Relaxed structures from a DFT study of the aqueous cleavage of the Si-Cl bond of SiCl3-Cl by acid hydrolysis with H3O⁺; 3 further explicit waters

They can include metastable forms and fragments. Learned potentials proposed many of the starting structures.

The reactants' complex (4 Cl, 9 H, 4 O and 1 Si atoms, charge +1, singlet), relaxed in B3LYP-D4 in a continuum of water:
18
pbc="F F F"
Cl -1.654 1.085 1.087
Si -0.323 2.492 1.715
Cl 1.122 1.61 2.848
Cl 0.522 3.404 0.103
Cl -1.3 3.886 2.839
O 1.762 0.026 -0.383
O -1.364 -1.966 -0.985
O 0.005 0.114 -2.169
O 0.693 -1.878 0.849
H 1.381 -0.765 0.198
H 2.616 -0.252 -0.76
H 1.072 0.138 -1.169
H -1.4 -2.778 -1.515
H -2.277 -1.821 -0.687
H -0.512 0.936 -2.181
H -0.605 -0.587 -1.83
H 0.383 -1.654 1.74
H -0.12 -1.991 0.297

The products' complex (4 Cl, 9 H, 4 O and 1 Si atoms, charge +1, singlet), relaxed in B3LYP-D4 in a continuum of water:
18
pbc="F F F"
Cl -0.523 0.649 2.483
Si 1.119 -0.544 2.228
Cl 2.669 0.251 3.294
Cl 0.696 -2.417 2.914
Cl 2.233 1.8 -0.727
O -0.63 2.213 -1.15
O -1.855 -0.072 -1.214
O 1.501 -0.683 0.66
O 0.023 -1.824 -1.15
H -1.118 1.314 -1.158
H 0.381 2.063 -0.979
H -0.989 2.746 -0.414
H -2.448 -0.171 -0.448
H -2.428 -0.131 -2
H 1.809 0.15 0.158
H 0.64 -1.468 -0.427
H -0.774 -1.176 -1.201
H -0.307 -2.699 -0.868

An intermediate (4 Cl, 9 H, 4 O and 1 Si atoms, charge +1, singlet), relaxed in B3LYP-D4 in a continuum of water:
18
pbc="F F F"
Cl 0.345 1.173 3.23
Si -1.266 0.376 2.149
Cl -2.776 1.575 1.323
Cl -2.427 -0.011 3.967
Cl -1.202 -1.654 1.616
O 1.13 -1.031 -2.057
O -1.143 0.146 -1.812
O -0.273 0.792 0.61
O 2.132 -0.245 0.174
H 0.21 -0.576 -2.052
H 1.633 -0.71 -2.829
H 1.618 -0.74 -1.202
H -1.919 -0.439 -1.857
H -1.322 0.879 -2.426
H -0.697 0.604 -0.28
H 0.665 0.439 0.55
H 2.877 0.379 0.126
H 2.416 -0.959 0.771

An intermediate (4 Cl, 9 H, 4 O and 1 Si atoms, charge +1, singlet), relaxed in B3LYP-D4 in a continuum of water:
18
pbc="F F F"
Cl -4.218 -0.55 0.017
Si -2.382 -0.124 0.924
Cl -2.89 -1.303 2.744
Cl -2.258 1.666 2.003
Cl -1.739 1.004 -1.003
O -1.028 -1.069 0.668
O 0.983 2.136 -0.2
O 0.619 -1.475 -1.238
O 2.545 0.209 -0.792
H -0.889 -1.76 1.34
H 1.662 1.382 -0.407
H -0.069 -1.299 -0.492
H 0.064 1.795 -0.424
H 1.007 2.325 0.759
H 1.424 -0.87 -1.082
H 0.914 -2.403 -1.173
H 3.107 0.4 -1.564
H 3.15 -0.062 -0.078
